Relaxed structures: Fm-3m Cu(100) on I4/mmm BaO2(001)

9 cells of Cu(100) on 4 of BaO2(001), with [01-1] along [100]; the film is strained by +0.1% and +0.1% in the plane and −0.1% along its normal. The learned potential PET-MAD placed the film on the substrate, for up to three pairs of terminations. DFT then relaxed up to 6 Å on each side of the interface, with the rest of the substrate held and the rest of the film rigid, and the same atoms of each slab alone.

The strained slab of Fm-3m Cu(100) alone (Cu63), relaxed in r2SCAN+rVV10:
63
Lattice="7.5807 0 0 0 7.5807 0 0 0 24" pbc="T T F"
Cu 0.528 2.037 6.703
Cu 3.055 2.037 6.703
Cu 5.582 2.037 6.703
Cu 0.529 4.563 6.703
Cu 3.056 4.564 6.703
Cu 5.583 4.564 6.703
Cu 0.529 7.09 6.703
Cu 3.056 7.09 6.703
Cu 5.582 7.09 6.703
Cu 1.792 0.773 8.427
Cu 4.319 0.773 8.428
Cu 6.846 0.773 8.427
Cu 1.792 3.3 8.427
Cu 4.319 3.3 8.427
Cu 6.846 3.3 8.428
Cu 1.792 5.827 8.427
Cu 4.319 5.827 8.428
Cu 6.846 5.827 8.427
Cu 0.529 2.037 10.207
Cu 3.056 2.037 10.207
Cu 5.583 2.036 10.207
Cu 0.529 4.564 10.207
Cu 3.056 4.564 10.207
Cu 5.583 4.563 10.207
Cu 0.529 7.091 10.207
Cu 3.056 7.09 10.207
Cu 5.583 7.09 10.207
Cu 1.792 0.773 12.001
Cu 4.319 0.773 12.001
Cu 6.846 0.773 12.001
Cu 1.792 3.3 12.001
Cu 4.319 3.3 12.001
Cu 6.846 3.3 12.001
Cu 1.792 5.827 12.001
Cu 4.319 5.827 12.001
Cu 6.846 5.827 12.001
Cu 0.529 2.038 13.752
Cu 3.056 2.038 13.752
Cu 5.583 2.038 13.752
Cu 0.529 4.564 13.752
Cu 3.056 4.564 13.752
Cu 5.583 4.564 13.752
Cu 0.529 7.091 13.752
Cu 3.056 7.091 13.752
Cu 5.583 7.091 13.752
Cu 1.792 0.772 15.527
Cu 4.319 0.772 15.527
Cu 6.845 0.772 15.527
Cu 1.792 3.299 15.527
Cu 4.319 3.299 15.527
Cu 6.845 3.299 15.527
Cu 1.792 5.826 15.527
Cu 4.319 5.826 15.527
Cu 6.845 5.826 15.527
Cu 0.529 2.035 17.242
Cu 3.056 2.035 17.242
Cu 5.583 2.035 17.242
Cu 0.529 4.562 17.242
Cu 3.056 4.562 17.242
Cu 5.583 4.562 17.242
Cu 0.529 7.089 17.242
Cu 3.056 7.089 17.242
Cu 5.583 7.089 17.242
